Relaxed structures: Zr4Ta2C5

In Zr4Ta2C5, one C atom in 15 (site 2 of 3) was replaced by N, S or Ge. All runs used one cell of 33 atoms, in which the atoms and the lattice relaxed.

Zr4Ta2C5 (C2/m), relaxed in HSEsol:
{"group": "C2/m", "cell": {"a": 5.657, "b": 9.661, "c": 5.636, "beta": 110.89}, "sites": [["C", "2a", 0, 0, 0], ["C", "4g", 0, 0.3391, 0], ["C", "4h", 0, 0.1584, 0.5], ["Ta", "4i", 0.23, 0, 0.7723], ["Zr", "8j", 0.2457, 0.175, 0.2504]]}

N substituting for C (site 2 of 3) in Zr4Ta2C5 (C2/m), 1 in 15, relaxed in r2SCAN:
33
Lattice="-0.8217 -4.8672 -5.3124 -0.8217 4.8672 -5.3124 7.7269 0 -5.3116" pbc="T T T"
C 5.069 -1.537 -13.28
C 5.069 1.532 -13.28
Zr 6.01 -3.16 -11.953
Zr 6.01 3.163 -11.957
Ta 5.824 0 -11.833
N 1.206 -1.593 -10.625
C 4.051 -0.001 -10.624
C 1.206 1.544 -10.625
Ta 2.298 0.015 -9.398
Zr 2.1 -3.157 -9.299
Zr 4.951 -1.704 -9.291
Zr 4.951 1.707 -9.295
Zr 2.1 3.167 -9.297
C 3.033 -1.537 -7.975
C 3.04 1.536 -7.973
Zr 3.979 -3.164 -6.644
Zr 1.134 -1.701 -6.64
Zr 1.134 1.71 -6.638
Zr 3.977 3.159 -6.642
Ta 3.8 -0.003 -6.52
C -0.823 -1.561 -5.314
C 4.878 -1.561 -5.31
C 2.028 0.007 -5.312
C -0.814 1.568 -5.311
C 4.87 1.568 -5.313
C -0.817 4.866 -5.313
Ta 0.255 -0.003 -4.104
Ta 5.958 0 -4.103
Zr 0.077 -3.164 -3.98
Zr 0.078 3.159 -3.982
C 1.015 1.536 -2.652
C 1.022 -1.537 -2.649
Ta 1.758 0.015 -1.227

N substituting for C (site 2 of 3) in Zr4Ta2C5 (C2/m), 1 in 15, relaxed in PBEsol:
33
Lattice="-0.8179 -4.8307 -5.274 -0.8179 4.8307 -5.274 7.6654 0 -5.2694" pbc="T T T"
C 5.025 -1.53 -13.181
C 5.025 1.525 -13.181
Zr 5.958 -3.142 -11.864
Zr 5.957 3.144 -11.867
Ta 5.781 0 -11.749
N 1.192 -1.58 -10.547
C -1.632 -0.001 -10.548
C 4.016 -0.001 -10.545
C 1.192 1.541 -10.547
Ta 2.265 0.011 -9.329
Zr 2.079 -3.136 -9.231
Zr 4.91 -1.687 -9.221
Zr 4.909 1.689 -9.224
Zr 2.081 3.146 -9.228
C 3.007 -1.529 -7.914
C 3.014 1.528 -7.913
Zr 3.944 -3.145 -6.595
Zr 1.12 -1.684 -6.591
Zr 1.123 1.695 -6.588
Zr 3.943 3.14 -6.592
Ta 0.937 -4.82 -6.49
Ta 3.774 -0.003 -6.477
C -0.819 -1.554 -5.275
C 4.838 -1.554 -5.27
C 2.01 0.005 -5.272
C -0.812 1.56 -5.273
C 4.832 1.56 -5.272
Ta 0.245 -0.003 -4.068
Ta 5.904 0 -4.065
Zr 0.075 -3.145 -3.95
Zr 0.077 3.14 -3.953
C 1.012 -1.529 -2.631
C 1.006 1.528 -2.632

N substituting for C (site 2 of 3) in Zr4Ta2C5 (C2/m), 1 in 15, relaxed in HSE06:
33
Lattice="-0.821 -4.8492 -5.2913 -0.821 4.8492 -5.2913 7.6933 0 -5.2863" pbc="T T T"
C 5.043 -1.536 -13.224
C 5.043 1.531 -13.224
Zr 5.983 -3.146 -11.9
Zr 5.983 3.149 -11.904
Ta 5.796 0 -11.781
N 1.196 -1.588 -10.581
C 4.03 -0.001 -10.579
C 1.196 1.541 -10.581
Ta 2.283 0.014 -9.361
Zr 2.084 -3.143 -9.262
Zr 4.924 -1.701 -9.253
Zr 4.923 1.703 -9.257
Zr 2.085 3.152 -9.26
C 3.017 -1.536 -7.941
C 3.024 1.535 -7.939
Zr 3.962 -3.15 -6.614
Zr 1.128 -1.697 -6.611
Zr 1.129 1.706 -6.609
Zr 3.962 3.145 -6.613
Ta 0.93 -4.835 -6.51
Ta 3.782 -0.003 -6.492
C -0.822 -1.557 -5.293
C 4.856 -1.557 -5.286
C 2.017 0.007 -5.29
C -0.814 1.565 -5.289
C 4.848 1.565 -5.29
C -0.817 4.848 -5.292
Ta 0.252 -0.003 -4.088
Ta 5.932 0 -4.084
Zr 0.072 -3.15 -3.965
Zr 0.073 3.145 -3.967
C 1.017 -1.536 -2.638
C 1.01 1.535 -2.64

N substituting for C (site 2 of 3) in Zr4Ta2C5 (C2/m), 1 in 15, relaxed in HSEsol:
33
Lattice="-0.8167 -4.8233 -5.263 -0.8167 4.8233 -5.263 7.651 0 -5.2579" pbc="T T T"
C 5.015 -1.528 -13.153
C 5.015 1.523 -13.153
Zr 5.949 -3.132 -11.837
Zr 5.948 3.134 -11.841
Ta 5.766 0 -11.72
N 1.189 -1.579 -10.524
C 4.007 -0.001 -10.522
C 1.189 1.535 -10.524
Ta 2.266 0.012 -9.312
Zr 2.073 -3.127 -9.212
Zr 4.898 -1.689 -9.202
Zr 4.897 1.691 -9.206
Zr 2.075 3.137 -9.21
C 3.001 -1.528 -7.898
C 3.007 1.526 -7.896
Zr 3.939 -3.136 -6.58
Zr 1.12 -1.686 -6.576
Zr 1.122 1.696 -6.573
Zr 3.937 3.131 -6.577
Ta 0.929 -4.811 -6.474
Ta 3.763 -0.003 -6.459
C -0.817 -1.55 -5.264
C 4.829 -1.55 -5.258
C 2.006 0.006 -5.261
C -0.81 1.557 -5.261
C 4.822 1.557 -5.261
C -0.812 4.822 -5.263
Ta 0.249 -0.003 -4.064
Ta 5.897 0 -4.061
Zr 0.073 -3.136 -3.943
Zr 0.075 3.131 -3.945
C 1.011 -1.528 -2.624
C 1.004 1.526 -2.626

S substituting for C (site 2 of 3) in Zr4Ta2C5 (C2/m), 1 in 15, relaxed in r2SCAN:
33
Lattice="-0.8391 -4.9047 -5.3475 -0.8391 4.9047 -5.3475 7.8107 0 -5.3344" pbc="T T T"
C 5.11 -1.543 -13.358
C 5.11 1.541 -13.358
Zr 6.056 -3.169 -12.006
Zr 6.053 3.178 -12.034
Ta 5.881 0.01 -11.894
S 1.205 -1.559 -10.691
C 6.966 -1.57 -10.688
C 4.123 0.011 -10.669
C 1.205 1.566 -10.691
C 6.964 1.571 -10.694
Ta 2.433 0.093 -9.359
Zr 5.003 1.736 -9.362
Zr 2.1 3.189 -9.354
Zr 2.179 -3.304 -9.261
Zr 5.007 -1.727 -9.334
C 3.077 -1.553 -8.009
C 3.1 1.574 -7.996
Zr 1.07 1.601 -6.773
Zr 4.027 -3.176 -6.659
Zr 1.149 -1.716 -6.68
Zr 4.113 3.159 -6.704
Ta 3.84 -0.014 -6.533
C 7.776 0.011 -5.352
C 4.933 -1.57 -5.332
C 2.044 -0.003 -5.343
C 4.935 1.571 -5.326
Ta 0.248 -0.014 -4.153
Ta 6.018 0.01 -4.127
Zr 0.061 -3.176 -4.027
Zr -0.024 3.159 -3.982
C 1.012 -1.553 -2.678
C 0.989 1.574 -2.69
Ta 1.655 0.093 -1.328

S substituting for C (site 2 of 3) in Zr4Ta2C5 (C2/m), 1 in 15, relaxed in PBEsol:
33
Lattice="-0.8342 -4.866 -5.3068 -0.8342 4.866 -5.3068 7.7476 0 -5.291" pbc="T T T"
C 5.066 -1.535 -13.254
C 5.066 1.534 -13.254
Zr 6.004 -3.15 -11.914
Zr 6.001 3.158 -11.939
Ta 5.837 0.009 -11.807
S 1.192 -1.556 -10.608
C 6.909 -1.562 -10.605
C 4.087 0.011 -10.587
C 1.192 1.557 -10.608
C 6.907 1.563 -10.611
Zr 4.965 -1.708 -9.262
Ta 2.397 0.088 -9.293
Zr 4.962 1.716 -9.286
Zr 2.082 3.166 -9.28
Zr 2.157 -3.275 -9.191
C 3.051 -1.545 -7.944
C 3.072 1.565 -7.932
Zr 1.062 1.591 -6.719
Zr 4.074 3.143 -6.65
Zr 3.994 -3.157 -6.608
Zr 1.136 -1.7 -6.629
Ta 3.813 -0.012 -6.488
C 4.892 -1.562 -5.289
C 2.026 -0.004 -5.301
C 7.714 0.011 -5.307
C 4.894 1.563 -5.283
Ta 0.24 -0.012 -4.115
Ta 5.963 0.009 -4.087
Zr 0.059 -3.157 -3.995
Zr -0.022 3.143 -3.953
C 1.002 -1.545 -2.659
C 0.981 1.565 -2.671
Ta 1.656 0.088 -1.311

S substituting for C (site 2 of 3) in Zr4Ta2C5 (C2/m), 1 in 15, relaxed in HSE06:
33
Lattice="-0.8383 -4.8852 -5.327 -0.8383 4.8852 -5.327 7.7757 0 -5.3097" pbc="T T T"
C 5.083 -1.541 -13.303
C 5.083 1.539 -13.303
Zr 6.028 -3.154 -11.955
Zr 6.025 3.161 -11.982
Ta 5.852 0.01 -11.842
S 1.195 -1.552 -10.648
C 6.932 -1.567 -10.644
C 4.101 0.011 -10.624
C 1.195 1.559 -10.648
C 6.93 1.567 -10.65
Zr 4.978 -1.724 -9.297
Ta 2.418 0.091 -9.323
Zr 4.976 1.731 -9.324
Zr 2.084 3.173 -9.317
Zr 2.161 -3.284 -9.226
C 3.059 -1.554 -7.976
C 3.082 1.573 -7.964
Zr 1.144 -1.712 -6.652
Zr 1.067 1.601 -6.743
Zr 4.093 3.144 -6.673
Zr 4.01 -3.16 -6.63
Ta 3.821 -0.013 -6.506
C 4.91 -1.567 -5.309
C 2.033 -0.003 -5.321
C 7.741 0.011 -5.329
C 4.912 1.567 -5.302
Ta 0.245 -0.013 -4.137
Ta 5.99 0.01 -4.11
Zr 0.056 -3.16 -4.013
Zr -0.027 3.144 -3.969
C 1.007 -1.554 -2.666
C 0.984 1.573 -2.678
Ta 1.648 0.091 -1.319

S substituting for C (site 2 of 3) in Zr4Ta2C5 (C2/m), 1 in 15, relaxed in HSEsol:
33
Lattice="-0.8333 -4.8583 -5.2978 -0.8333 4.8583 -5.2978 7.7326 0 -5.2811" pbc="T T T"
C 5.055 -1.532 -13.231
C 5.055 1.531 -13.231
Zr 5.994 -3.139 -11.892
Zr 5.991 3.147 -11.917
Ta 5.821 0.009 -11.78
C 6.894 -1.559 -10.586
S 1.189 -1.547 -10.59
C 4.078 0.011 -10.567
C 1.189 1.551 -10.59
C 6.893 1.56 -10.592
Ta 2.399 0.089 -9.275
Zr 4.95 1.719 -9.272
Zr 2.075 3.157 -9.266
Zr 2.15 -3.266 -9.176
Zr 4.953 -1.711 -9.246
C 3.042 -1.545 -7.932
C 3.065 1.564 -7.921
Zr 1.061 1.592 -6.706
Zr 3.987 -3.146 -6.595
Zr 1.136 -1.701 -6.617
Zr 4.067 3.131 -6.637
Ta 3.801 -0.012 -6.473
C 4.883 -1.559 -5.28
C 2.022 -0.003 -5.292
C 7.699 0.011 -5.299
C 4.884 1.56 -5.274
Ta 0.243 -0.012 -4.112
Ta 5.955 0.009 -4.086
Zr 0.057 -3.146 -3.989
Zr -0.023 3.131 -3.947
C 1.002 -1.545 -2.652
C 0.979 1.564 -2.664
Ta 1.645 0.089 -1.309

Ge substituting for C (site 2 of 3) in Zr4Ta2C5 (C2/m), 1 in 15, relaxed in r2SCAN:
33
Lattice="-0.8499 -4.9194 -5.3551 -0.8499 4.9194 -5.3551 7.8656 0 -5.3348" pbc="T T T"
C 5.138 -1.55 -13.371
C 5.138 1.551 -13.371
Zr 6.09 -3.181 -12.016
Zr 6.086 3.177 -12.042
Ta 5.921 0.009 -11.905
Ge 1.205 -1.517 -10.703
C 4.164 0.011 -10.666
C 1.205 1.618 -10.703
C 6.998 1.566 -10.704
Zr 5.037 1.739 -9.371
Zr 2.1 3.19 -9.353
Zr 2.19 -3.323 -9.266
Zr 5.04 -1.742 -9.344
Ta 2.489 0.088 -9.342
C 3.125 -1.558 -7.996
C 3.128 1.584 -7.988
Zr 1.071 1.596 -6.786
Zr 4.056 -3.196 -6.651
Zr 1.161 -1.729 -6.699
Zr 4.177 3.175 -6.718
Ta 3.865 -0.009 -6.52
C -0.851 -1.577 -5.359
C 7.812 0.011 -5.365
C 4.961 -1.577 -5.338
C 2.055 -0.015 -5.348
C 4.978 1.566 -5.327
Ta 0.246 -0.009 -4.176
Ta 6.055 0.009 -4.127
Zr 0.055 -3.196 -4.046
Zr -0.067 3.175 -3.979
C 0.986 -1.558 -2.7
C 0.983 1.584 -2.709
Ta 1.622 0.088 -1.355

Ge substituting for C (site 2 of 3) in Zr4Ta2C5 (C2/m), 1 in 15, relaxed in PBEsol:
33
Lattice="-0.8457 -4.8796 -5.3145 -0.8457 4.8796 -5.3145 7.8005 0 -5.2901" pbc="T T T"
C 5.091 -1.543 -13.266
C 5.091 1.542 -13.266
Zr 6.034 -3.161 -11.922
Zr 6.031 3.159 -11.947
Ta 5.876 0.008 -11.816
Ge 1.191 -1.52 -10.621
C 4.123 0.01 -10.585
C 1.191 1.596 -10.621
C 6.938 1.561 -10.619
Zr 4.996 -1.721 -9.271
Ta 2.451 0.093 -9.27
Zr 4.994 1.718 -9.295
Zr 2.08 3.169 -9.278
Zr 2.174 -3.305 -9.19
C 3.093 -1.552 -7.934
C 3.097 1.579 -7.921
Zr 1.053 1.575 -6.738
Zr 4.143 3.159 -6.666
Zr 4.022 -3.176 -6.598
Zr 1.147 -1.71 -6.65
Ta 3.836 -0.007 -6.475
C -0.846 -1.569 -5.321
C 4.919 -1.569 -5.292
C 2.036 -0.013 -5.306
C 7.75 0.01 -5.317
C 4.935 1.561 -5.284
Ta 0.237 -0.007 -4.137
Ta 5.997 0.008 -4.087
Zr 0.051 -3.176 -4.014
Zr -0.07 3.159 -3.947
C 0.979 -1.552 -2.678
C 0.975 1.579 -2.691
Ta 1.622 0.093 -1.343

Ge substituting for C (site 2 of 3) in Zr4Ta2C5 (C2/m), 1 in 15, relaxed in HSE06:
33
Lattice="-0.8488 -4.9007 -5.335 -0.8488 4.9007 -5.335 7.8319 0 -5.3111" pbc="T T T"
C 5.112 -1.548 -13.318
C 5.112 1.552 -13.318
Zr 6.061 -3.167 -11.967
Zr 6.059 3.162 -11.992
Ta 5.893 0.008 -11.856
Ge 1.196 -1.513 -10.662
C 1.196 1.61 -10.662
C 6.966 1.563 -10.66
C 6.981 -1.574 -10.649
C 4.143 0.011 -10.623
Zr 5.014 -1.739 -9.308
Ta 2.474 0.089 -9.305
Zr 5.011 1.734 -9.333
Zr 2.084 3.175 -9.318
Zr 2.176 -3.308 -9.231
C 3.108 -1.559 -7.965
C 3.111 1.583 -7.956
Zr 1.065 1.593 -6.758
Zr 1.156 -1.725 -6.671
Zr 4.159 3.162 -6.69
Zr 4.04 -3.182 -6.623
Ta 3.846 -0.008 -6.495
C 4.94 -1.574 -5.316
C 2.045 -0.015 -5.327
C 7.779 0.011 -5.342
C 4.956 1.563 -5.305
Ta 0.243 -0.008 -4.159
Ta 6.028 0.008 -4.11
Zr 0.049 -3.182 -4.031
Zr -0.07 3.162 -3.964
C 0.981 -1.559 -2.69
C 0.979 1.583 -2.698
Ta 1.615 0.089 -1.349

Ge substituting for C (site 2 of 3) in Zr4Ta2C5 (C2/m), 1 in 15, relaxed in HSEsol:
33
Lattice="-0.8438 -4.8734 -5.3051 -0.8438 4.8734 -5.3051 7.787 0 -5.2814" pbc="T T T"
C 5.083 -1.539 -13.243
C 5.083 1.543 -13.243
Zr 6.026 -3.153 -11.901
Zr 6.024 3.149 -11.925
Ta 5.862 0.008 -11.791
C 6.942 -1.566 -10.59
Ge 1.189 -1.512 -10.602
C 4.117 0.011 -10.565
C 1.189 1.598 -10.602
C 6.927 1.556 -10.6
Zr 4.986 -1.725 -9.256
Ta 2.452 0.089 -9.256
Zr 4.984 1.721 -9.28
Zr 2.075 3.16 -9.264
Zr 2.165 -3.292 -9.178
C 3.089 -1.55 -7.92
C 3.092 1.574 -7.911
Zr 1.057 1.582 -6.722
Zr 4.134 3.149 -6.653
Zr 4.017 -3.167 -6.587
Zr 1.148 -1.713 -6.635
Ta 3.826 -0.007 -6.461
C 4.912 -1.566 -5.286
C 2.033 -0.014 -5.297
C 7.736 0.011 -5.31
C 4.927 1.556 -5.276
Ta 0.24 -0.007 -4.133
Ta 5.991 0.008 -4.084
Zr 0.05 -3.167 -4.007
Zr -0.068 3.149 -3.941
C 0.977 -1.55 -2.674
C 0.975 1.574 -2.683
Ta 1.614 0.089 -1.338
